Relaxed structures: P4/mbm KAlF4(102) on P63mc ZnO(11-20)

1 cell of KAlF4(102) on 2 of ZnO(11-20), with [010] along [0001]; the film is strained by +4.4% and −4.3% in the plane and +0.5% along its normal. The learned potential PET-MAD placed the film on the substrate, for up to three pairs of terminations. DFT then relaxed up to 6 Å on each side of the interface, with the rest of the substrate held and the rest of the film rigid, and the same atoms of each slab alone.

The interface (14 Al, 56 F, 14 K, 56 O and 56 Zn atoms), relaxed in r2SCAN+rVV10:
196
Lattice="5.2019 0 0 0 11.1961 0 0 0 56" pbc="T T F"
O 3.242 0.98 6.997
O 0.642 4.628 6.999
O 3.242 6.578 6.997
O 0.642 10.227 6.999
Zn 5.065 0.711 7.242
Zn 2.465 4.895 7.245
Zn 5.065 6.309 7.242
Zn 2.465 10.493 7.245
O 0.631 1.843 8.618
Zn 2.601 1.911 8.567
Zn 0 3.692 8.566
O 3.232 3.761 8.617
O 0.631 7.442 8.618
Zn 2.601 7.509 8.567
Zn 0 9.29 8.566
O 3.232 9.359 8.617
O 3.218 0.95 10.215
Zn 5.193 0.916 10.248
O 0.618 4.651 10.216
Zn 2.592 4.683 10.25
O 3.218 6.548 10.215
Zn 5.193 6.514 10.248
O 0.618 10.249 10.216
Zn 2.592 10.281 10.25
O 0.627 1.866 11.838
Zn 2.603 1.866 11.838
Zn 0.002 3.732 11.838
O 3.228 3.732 11.838
O 0.627 7.464 11.838
Zn 2.603 7.464 11.838
Zn 0.002 9.33 11.838
O 3.228 9.33 11.838
Zn 0.002 0.933 13.454
O 3.228 0.933 13.454
O 0.627 4.665 13.454
Zn 2.603 4.665 13.454
Zn 0.002 6.531 13.454
O 3.228 6.531 13.454
O 0.627 10.263 13.454
Zn 2.603 10.263 13.454
O 0.627 1.866 15.069
Zn 2.603 1.866 15.069
Zn 0.002 3.732 15.069
O 3.228 3.732 15.069
O 0.627 7.464 15.069
Zn 2.603 7.464 15.069
Zn 0.002 9.33 15.069
O 3.228 9.33 15.069
Zn 0.002 0.933 16.686
O 3.228 0.933 16.686
O 0.627 4.665 16.686
Zn 2.603 4.665 16.686
Zn 0.002 6.531 16.686
O 3.228 6.531 16.686
O 0.627 10.263 16.686
Zn 2.603 10.263 16.686
O 0.627 1.866 18.302
Zn 2.603 1.866 18.302
Zn 0.002 3.732 18.302
O 3.228 3.732 18.302
O 0.627 7.464 18.302
Zn 2.603 7.464 18.302
Zn 0.002 9.33 18.302
O 3.228 9.33 18.302
Zn 0.002 0.933 19.918
O 3.228 0.933 19.918
O 0.627 4.665 19.918
Zn 2.603 4.665 19.918
Zn 0.002 6.531 19.918
O 3.228 6.531 19.918
O 0.627 10.263 19.918
Zn 2.603 10.263 19.918
O 0.627 1.866 21.534
Zn 2.603 1.866 21.534
Zn 0.002 3.732 21.534
O 3.228 3.732 21.534
O 0.627 7.464 21.534
Zn 2.603 7.464 21.534
Zn 0.002 9.33 21.534
O 3.228 9.33 21.534
O 3.244 0.918 23.12
Zn 2.598 4.67 23.131
O 3.238 6.53 23.135
O 0.638 10.257 23.15
Zn 0.013 0.932 23.154
O 0.625 4.664 23.158
Zn 0.012 6.529 23.156
Zn 2.614 10.259 23.156
Zn 2.611 1.879 24.704
O 3.236 3.742 24.728
Zn 2.601 7.48 24.707
O 0.643 1.857 24.762
Zn 0.008 3.718 24.779
O 0.626 7.455 24.787
Zn 0.011 9.332 24.753
O 3.236 9.337 24.783
O 3.284 0.943 26.291
Zn 2.581 4.669 26.336
Zn 0.043 0.937 26.443
O 0.612 4.647 26.423
O 3.229 6.54 26.35
Zn 5.2 6.489 26.424
O 0.66 10.248 26.393
Zn 2.634 10.328 26.422
Zn 2.45 7.756 27.609
Zn 2.546 2 27.741
Zn 5.097 9.143 27.78
Zn 5.085 3.571 27.937
O 3.214 3.773 27.909
O 0.68 1.877 27.985
O 0.658 7.424 28.021
O 3.262 9.374 28.013
F 3.161 0.942 29.392
K 2.461 5.31 29.761
F 5.186 4.476 30.038
Al 2.366 1.336 30.838
F 1.293 11.155 30.916
F 0.989 2.407 31.024
F 3.494 2.861 30.985
Al 5.016 3.698 31.634
F 2.304 6.863 31.72
K 2.658 9.27 32.026
F 1.36 4.563 32.215
F 3.106 0.851 32.305
F 3.932 5.02 32.251
F 5.201 8.771 33.017
Al 2.456 5.776 33.069
F 4.951 2.873 33.191
K 0.078 0.159 33.355
F 0.925 6.449 33.816
F 3.564 6.991 33.909
F 2.433 10.793 34.354
F 2.633 4.741 34.486
Al 5.112 7.792 34.472
K 2.628 2.196 34.578
F 1.494 8.554 35.054
F 4.069 9.095 35.251
F 5.173 1.637 35.64
K 5.103 4.266 35.822
Al 2.502 9.862 35.822
F 5.051 6.911 36.009
F 0.91 10.597 36.358
F 3.512 11.158 36.597
F 2.449 3.652 36.947
Al 5.103 0.698 37.133
K 2.502 6.296 37.136
F 2.556 8.939 37.319
F 1.494 1.434 37.666
F 4.095 1.994 37.907
F 5.157 5.681 38.257
Al 2.502 2.729 38.445
K 5.103 8.329 38.444
F 5.051 10.974 38.632
F 0.91 3.464 38.981
F 3.512 4.025 39.22
F 2.449 7.715 39.569
Al 5.103 4.761 39.756
K 2.502 10.359 39.759
F 2.556 1.806 39.941
F 1.494 5.497 40.289
F 4.095 6.057 40.53
F 5.157 9.744 40.879
K 5.103 1.196 41.067
Al 2.502 6.792 41.067
F 5.051 3.84 41.254
F 0.91 7.527 41.603
F 3.512 8.088 41.842
F 2.449 0.582 42.192
K 2.502 3.226 42.381
Al 5.103 8.824 42.379
F 2.556 5.869 42.564
F 1.463 9.596 42.971
F 4.093 10.119 43.166
F 0.062 2.649 43.557
K 5.093 5.227 43.694
Al 2.516 10.906 43.742
F 5.041 7.862 43.87
F 0.966 0.47 44.367
F 3.563 1.018 44.447
F 2.351 4.677 44.682
K 2.533 7.419 44.682
Al 5.111 1.789 45.089
F 2.6 9.934 45.209
F 4.062 3.154 45.737
F 1.428 2.596 45.751
Al 2.495 3.989 46.279
K 5.038 9.627 46.276
F 0.815 7.221 46.458
F 4.964 0.941 46.612
F 3.652 5.463 46.645
F 0.959 4.849 46.804
Al 5.007 6.275 47.49
F 4.064 7.672 47.849
F 2.691 3.328 47.877
K 0.042 2.912 48.417
F 5.181 5.527 48.993

The strained slab of P4/mbm KAlF4(102) alone (14 Al, 56 F and 14 K atoms), relaxed in r2SCAN+rVV10:
84
Lattice="5.2019 0 0 0 11.1961 0 0 0 33.6" pbc="T T F"
F 2.55 1.941 6.942
K 2.656 4.543 7.485
F 0.111 4.109 8.025
F 1.408 11.025 8.165
Al 2.402 1.206 8.447
F 3.562 2.628 9.133
F 1.078 2.031 9.333
F 2.365 6.555 9.277
F 3.494 0.239 9.361
Al 5.102 3.503 9.636
K 2.492 9.071 9.656
F 4.035 4.906 10.127
F 1.464 4.35 10.174
F 0.02 8.774 10.686
Al 2.522 5.716 10.797
K 5.162 0.103 11.182
F 4.941 2.849 11.246
F 0.976 6.489 11.449
F 3.585 7.039 11.514
F 2.459 10.844 12.018
Al 5.131 7.797 12.144
K 2.499 2.289 12.241
F 2.687 4.867 12.335
F 1.507 8.585 12.724
F 4.075 9.106 12.917
F 5.195 1.642 13.354
K 5.117 4.281 13.508
Al 2.516 9.877 13.508
F 5.066 6.926 13.695
F 0.924 10.612 14.044
F 3.526 11.173 14.283
F 2.463 3.667 14.633
Al 5.117 0.713 14.819
K 2.516 6.311 14.822
F 2.57 8.954 15.004
F 1.508 1.449 15.352
F 4.109 2.009 15.593
F 5.171 5.696 15.943
Al 2.516 2.744 16.13
K 5.117 8.344 16.13
F 5.066 10.989 16.317
F 0.924 3.479 16.666
F 3.526 4.04 16.905
F 2.463 7.73 17.255
Al 5.117 4.776 17.442
K 2.516 10.374 17.444
F 2.57 1.821 17.627
F 1.508 5.512 17.975
F 4.109 6.072 18.215
F 5.171 9.759 18.565
K 5.117 1.211 18.753
Al 2.516 6.807 18.753
F 5.066 3.856 18.94
F 0.924 7.542 19.289
F 3.526 8.103 19.528
F 2.463 0.597 19.878
K 2.516 3.241 20.067
Al 5.117 8.839 20.064
F 2.57 5.884 20.249
F 1.478 9.611 20.656
F 4.107 10.134 20.852
F 0.076 2.664 21.242
K 5.107 5.242 21.379
Al 2.53 10.921 21.428
F 5.056 7.877 21.556
F 0.98 0.485 22.052
F 3.577 1.033 22.133
F 2.365 4.692 22.368
K 2.547 7.434 22.367
Al 5.126 1.804 22.775
F 2.614 9.949 22.895
F 1.442 2.611 23.436
F 4.076 3.169 23.422
Al 2.509 4.004 23.965
K 5.053 9.642 23.961
F 0.829 7.236 24.144
F 4.978 0.956 24.297
F 3.667 5.478 24.33
F 0.973 4.864 24.49
Al 5.021 6.29 25.176
F 4.078 7.687 25.535
F 2.705 3.343 25.563
K 0.056 2.927 26.103
F 5.195 5.542 26.679

The interface (14 Al, 56 F, 14 K, 56 O and 56 Zn atoms), relaxed in r2SCAN+rVV10:
196
Lattice="5.2019 0 0 0 11.1961 0 0 0 56" pbc="T T F"
O 3.242 0.98 6.946
O 0.642 4.628 6.949
O 3.242 6.578 6.946
O 0.642 10.227 6.949
Zn 5.065 0.711 7.192
Zn 2.465 4.895 7.194
Zn 5.065 6.309 7.192
Zn 2.465 10.493 7.194
Zn 2.601 1.911 8.517
Zn 0 3.692 8.515
Zn 2.601 7.509 8.517
Zn 0 9.29 8.515
O 0.631 1.843 8.568
O 3.232 3.761 8.567
O 0.631 7.442 8.568
O 3.232 9.359 8.567
O 3.218 0.95 10.164
Zn 5.193 0.916 10.198
O 0.618 4.651 10.165
Zn 2.592 4.683 10.199
O 3.218 6.548 10.164
Zn 5.193 6.514 10.198
O 0.618 10.249 10.165
Zn 2.592 10.281 10.199
O 0.627 1.866 11.787
Zn 2.603 1.866 11.787
Zn 0.002 3.732 11.787
O 3.228 3.732 11.787
O 0.627 7.464 11.787
Zn 2.603 7.464 11.787
Zn 0.002 9.33 11.787
O 3.228 9.33 11.787
Zn 0.002 0.933 13.403
O 3.228 0.933 13.403
O 0.627 4.665 13.403
Zn 2.603 4.665 13.403
Zn 0.002 6.531 13.403
O 3.228 6.531 13.403
O 0.627 10.263 13.403
Zn 2.603 10.263 13.403
O 0.627 1.866 15.019
Zn 2.603 1.866 15.019
Zn 0.002 3.732 15.019
O 3.228 3.732 15.019
O 0.627 7.464 15.019
Zn 2.603 7.464 15.019
Zn 0.002 9.33 15.019
O 3.228 9.33 15.019
Zn 0.002 0.933 16.635
O 3.228 0.933 16.635
O 0.627 4.665 16.635
Zn 2.603 4.665 16.635
Zn 0.002 6.531 16.635
O 3.228 6.531 16.635
O 0.627 10.263 16.635
Zn 2.603 10.263 16.635
O 0.627 1.866 18.251
Zn 2.603 1.866 18.251
Zn 0.002 3.732 18.251
O 3.228 3.732 18.251
O 0.627 7.464 18.251
Zn 2.603 7.464 18.251
Zn 0.002 9.33 18.251
O 3.228 9.33 18.251
Zn 0.002 0.933 19.867
O 3.228 0.933 19.867
O 0.627 4.665 19.867
Zn 2.603 4.665 19.867
Zn 0.002 6.531 19.867
O 3.228 6.531 19.867
O 0.627 10.263 19.867
Zn 2.603 10.263 19.867
O 0.627 1.866 21.483
Zn 2.603 1.866 21.483
Zn 0.002 3.732 21.483
O 3.228 3.732 21.483
O 0.627 7.464 21.483
Zn 2.603 7.464 21.483
Zn 0.002 9.33 21.483
O 3.228 9.33 21.483
Zn 0.009 0.93 23.104
O 3.236 0.93 23.083
O 0.634 4.66 23.097
Zn 2.61 4.66 23.106
Zn 0.009 6.531 23.102
O 3.239 6.516 23.07
O 0.623 10.261 23.109
Zn 2.596 10.264 23.085
O 0.62 1.858 24.736
Zn 2.595 1.875 24.656
Zn 0.003 3.734 24.698
O 3.227 3.734 24.734
O 0.635 7.458 24.706
Zn 2.603 7.478 24.654
Zn 0.004 9.319 24.733
O 3.231 9.341 24.685
O 3.269 6.543 26.241
O 3.22 0.93 26.299
O 0.646 4.658 26.335
Zn 2.577 10.25 26.306
Zn 5.192 0.889 26.371
Zn 2.619 4.734 26.37
Zn 0.028 6.546 26.389
O 0.607 10.247 26.376
Zn 2.433 2.157 27.538
Zn 5.075 3.547 27.709
Zn 2.534 7.586 27.708
O 0.665 7.487 27.921
Zn 5.087 9.188 27.91
O 3.208 9.36 27.886
O 0.644 1.836 27.965
O 3.241 3.772 27.959
F 3.124 6.431 29.305
K 2.54 10.982 29.701
F 0.047 10.22 29.962
F 4.091 8.196 30.742
Al 2.621 7.053 30.806
F 1.583 8.473 30.877
F 1.301 5.93 31.036
Al 0.049 9.348 31.524
F 2.818 1.321 31.669
K 2.634 3.78 31.903
F 3.766 10.217 32.157
F 1.204 10.625 32.207
F 3.29 6.541 32.295
Al 2.67 0.228 33.016
F 5.174 3.219 32.958
F 0.202 8.448 33.033
K 0.2 5.774 33.414
F 4.213 0.906 33.762
F 1.58 1.431 33.861
F 2.713 5.239 34.303
Al 0.045 2.242 34.418
F 2.519 10.385 34.435
K 2.716 7.853 34.508
F 3.672 3.009 35.002
F 1.097 3.542 35.203
F 0.016 7.298 35.594
Al 2.671 4.316 35.772
K 0.069 9.917 35.772
F 0.121 1.365 35.96
F 4.263 5.051 36.308
F 1.661 5.612 36.548
F 2.723 9.302 36.897
K 2.671 0.75 37.087
Al 0.069 6.348 37.084
F 2.617 3.393 37.269
F 3.679 7.084 37.617
F 1.077 7.645 37.857
F 0.016 0.135 38.207
K 0.069 2.784 38.395
Al 2.671 8.379 38.395
F 0.121 5.428 38.582
F 4.263 9.114 38.931
F 1.661 9.675 39.17
F 2.723 2.169 39.519
K 2.671 4.813 39.709
Al 0.069 10.411 39.706
F 2.617 7.456 39.891
F 3.679 11.147 40.239
F 1.077 0.511 40.48
F 0.016 4.198 40.83
Al 2.671 1.246 41.017
K 0.069 6.846 41.017
F 0.121 9.491 41.205
F 4.263 1.981 41.553
F 1.661 2.542 41.792
F 2.723 6.232 42.142
Al 0.069 3.278 42.329
K 2.671 8.876 42.331
F 2.617 0.323 42.514
F 3.688 4.025 42.904
F 1.064 4.599 43.09
F 5.103 8.286 43.537
K 0.04 10.894 43.621
Al 2.644 5.33 43.682
F 0.146 2.356 43.799
F 4.187 6.069 44.329
F 1.615 6.656 44.401
K 2.592 1.736 44.738
F 2.798 10.298 44.78
F 2.543 4.312 45.143
Al 0.046 7.388 45.058
F 3.731 8.185 45.738
F 1.056 8.773 45.77
F 4.999 1.124 45.917
K 0.026 3.91 46.182
Al 2.648 9.51 46.359
F 0.212 6.47 46.553
F 1.712 11.03 46.949
F 4.15 10.353 47.01
Al 0.131 0.448 47.538
F 2.461 8.675 47.889
F 0.13 2.042 48.143
K 5.119 8.299 48.481
F 0.209 10.826 49.039

The strained slab of P4/mbm KAlF4(102) alone (14 Al, 56 F and 14 K atoms), relaxed in r2SCAN+rVV10:
84
Lattice="5.2019 0 0 0 11.1961 0 0 0 33.6" pbc="T T F"
F 2.579 7.651 6.879
K 2.513 10.262 7.43
F 3.666 5.497 8.005
F 5.06 9.837 7.983
Al 2.764 6.912 8.381
F 1.613 8.343 9.054
F 4.13 7.706 9.216
F 2.812 1.034 9.254
F 1.79 5.998 9.476
K 2.679 3.554 9.62
Al 0.071 9.188 9.578
F 3.699 10.008 10.131
F 1.131 10.582 10.106
F 5.157 3.235 10.66
Al 2.654 0.183 10.769
K 0.022 5.754 11.193
F 0.216 8.496 11.179
F 4.208 0.944 11.422
F 1.599 1.507 11.49
F 2.732 5.294 12
Al 0.05 2.254 12.121
K 2.676 7.943 12.14
F 2.49 10.52 12.301
F 3.676 3.034 12.701
F 1.106 3.564 12.892
F 5.196 7.295 13.327
Al 2.67 4.331 13.483
K 0.069 9.931 13.483
F 0.121 1.379 13.671
F 4.263 5.066 14.02
F 1.661 5.627 14.259
F 2.723 9.317 14.608
K 2.671 0.765 14.798
Al 0.069 6.363 14.795
F 2.616 3.408 14.98
F 3.679 7.099 15.328
F 1.077 7.659 15.569
F 0.016 0.15 15.918
K 0.069 2.798 16.106
Al 2.67 8.394 16.106
F 0.121 5.442 16.293
F 4.263 9.129 16.642
F 1.661 9.69 16.881
F 2.723 2.184 17.231
K 2.671 4.828 17.42
Al 0.069 10.426 17.417
F 2.616 7.471 17.602
F 3.679 11.162 17.95
F 1.077 0.526 18.191
F 0.016 4.213 18.541
Al 2.67 1.261 18.728
K 0.069 6.861 18.728
F 0.121 9.505 18.916
F 4.263 1.996 19.264
F 1.661 2.557 19.504
F 2.723 6.247 19.853
Al 0.069 3.293 20.04
K 2.671 8.891 20.043
F 2.616 0.338 20.225
F 3.688 4.04 20.615
F 1.064 4.614 20.801
F 5.103 8.301 21.248
K 0.039 10.909 21.333
Al 2.643 5.345 21.393
F 0.146 2.371 21.51
F 4.187 6.084 22.04
F 1.615 6.671 22.113
K 2.592 1.751 22.449
F 2.798 10.313 22.491
Al 0.046 7.403 22.769
F 2.543 4.327 22.854
F 3.731 8.2 23.449
F 1.056 8.788 23.481
F 4.999 1.139 23.628
K 0.026 3.925 23.893
Al 2.647 9.525 24.07
F 0.211 6.484 24.264
F 4.15 10.368 24.721
F 1.711 11.045 24.66
Al 0.131 0.463 25.249
F 2.461 8.69 25.6
F 0.13 2.057 25.854
K 5.118 8.314 26.192
F 0.208 10.841 26.75
